Relaxed structures from a DFT study of these cases:
- bulk wurtzite Al0.67Sc0.33N; ordered alloy with zigzag chains of the rarer cation, stress-free
- bulk fcc Al; stress-free
- a shorted capacitor of wurtzite Al0.67Sc0.33N (0001) between Al(111) electrodes; 8 cation planes thick, ordered alloy with zigzag chains of the rarer cation, fcc Al strained to fit the film, abrupt single-domain model

They can include metastable forms, forms that only their symmetry keeps from distorting, and reference structures, such as a clean host or a free molecule. Many lattices were held, and may come from another functional. Learned potentials proposed many of the starting structures, and made any amorphous part.

A periodic stack of film and electrode (36 Al, 23 N and 8 Sc atoms), relaxed in r2SCAN+rVV10 with its third lattice vector free:
67
Lattice="5.6364 0 0 -2.8182 4.9051 0 1.3917 -0.128 32.163" pbc="T T T"
Al 2.79 1.642 0.02
Al -0.026 3.17 0.029
N 2.86 1.743 1.885
N 0.042 3.069 1.891
N 2.619 4.858 1.959
Sc -0.943 4.859 2.325
Al 4.644 1.613 2.445
Al 1.828 3.198 2.447
N 4.575 1.722 4.333
N 1.758 3.091 4.334
N -0.843 4.859 4.517
Al 2.791 1.633 4.913
Al -0.028 3.18 4.911
Sc 2.717 4.859 4.854
N 2.867 1.734 6.803
N 0.049 3.079 6.802
N 2.638 4.859 7.017
Sc -0.909 4.859 7.311
Al 4.645 1.637 7.398
Al 1.826 3.177 7.398
N 4.567 1.735 9.279
N 1.748 3.079 9.279
N -0.839 4.858 9.498
Sc 2.703 4.858 9.791
Al 2.792 1.643 9.873
Al -0.026 3.171 9.876
N 2.876 1.748 11.748
N 0.058 3.061 11.752
N 2.627 4.856 11.999
Sc 1.926 -0.046 12.222
Al 4.638 1.648 12.367
Al 1.821 3.158 12.369
N 4.56 1.744 14.252
N 1.744 3.059 14.257
N 1.986 -0.044 14.365
Sc 5.547 -0.05 14.609
Al 2.787 1.608 14.871
Al -0.042 3.198 14.855
N 0.035 3.137 16.729
N 2.858 1.675 16.763
Al 1.845 3.184 17.344
Sc 1.827 -0.058 17.437
Al 4.632 1.72 17.456
Al 5.636 0.784 19.805
Al 1.384 3.224 19.963
Al 4.177 3.212 19.961
Al 2.816 0.751 20.087
Al 0 2.339 22.217
Al 2.81 2.394 22.297
Al 1.442 4.803 22.273
Al 1.399 -0.083 22.367
Al 4.204 1.504 24.558
Al -0.025 3.955 24.643
Al 1.368 1.542 24.687
Al 2.774 3.931 24.697
Al 2.834 0.654 26.891
Al 5.574 0.709 26.932
Al 4.15 3.043 26.929
Al 1.354 3.109 27.306
Al -1.427 4.72 28.915
Al 5.652 1.976 29.641
Al 2.924 2.492 29.636
Al 1.005 4.766 29.807
N 5.921 1.681 31.528
N 3.092 2.88 31.522
N 0.644 4.726 31.771
Sc 4.111 4.73 31.867

A periodic stack of film and electrode (36 Al, 23 N and 8 Sc atoms), relaxed in r2SCAN+rVV10 with its third lattice vector free:
67
Lattice="5.6364 0 0 -2.8182 4.9051 0 -2.2041 0.6757 32.363" pbc="T T T"
Al 0.035 3.267 0.052
Al -2.755 4.89 0.142
N 2.956 1.779 1.773
N 0.132 3.131 1.917
N -2.928 4.902 2.068
Sc -0.822 4.921 2.39
Al -0.922 1.677 2.46
Al 1.921 3.208 2.461
N -0.99 1.767 4.34
N 1.845 3.1 4.341
N -0.749 4.895 4.558
Al 0.061 3.206 4.943
Sc -2.84 4.89 4.862
Al 2.88 1.667 4.967
N 2.958 1.766 6.841
N 0.14 3.101 6.825
N -2.917 4.886 7.016
Sc -0.826 4.884 7.34
Al -0.899 1.662 7.438
Al 1.915 3.207 7.437
N -0.974 1.76 9.315
N 1.842 3.107 9.313
N -0.747 4.885 9.508
Sc -2.836 4.885 9.844
Al 2.882 1.664 9.914
Al 0.065 3.202 9.918
N 2.961 1.767 11.79
N 0.145 3.096 11.794
N -2.915 4.883 12.014
Sc -0.808 4.884 12.3
Al -0.906 1.67 12.409
Al 1.914 3.192 12.414
N -0.988 1.777 14.287
N 1.833 3.083 14.296
N -0.723 4.883 14.441
Sc -2.82 4.887 14.733
Al 2.878 1.644 14.901
Al 0.054 3.212 14.897
N 2.938 1.747 16.801
N 0.116 3.107 16.793
N -2.93 4.891 16.844
Al 1.92 3.243 17.326
Al -0.902 1.624 17.364
Sc -0.883 4.873 17.395
Al -1.024 3.13 20.011
Al 0.423 0.705 20.056
Al 3.251 0.656 20.062
Al 1.818 3.137 20.076
Al -2.389 2.317 22.357
Al 0.405 2.33 22.388
Al -3.806 4.787 22.392
Al -0.988 4.769 22.401
Al 1.829 1.483 24.739
Al -2.403 3.918 24.709
Al -1.003 1.47 24.794
Al 0.414 3.936 24.792
Al 0.402 0.612 27.015
Al 1.868 3.099 27.045
Al -1.005 3.12 27.161
Al 3.201 0.657 27.269
Al 0.563 2.113 29.168
Al -3.561 4.68 29.41
Al -2.408 2.216 29.88
Al -0.713 4.493 29.883
N -2.727 2.279 31.779
N -0.442 4.26 31.775
Sc 0.743 2.452 32.012
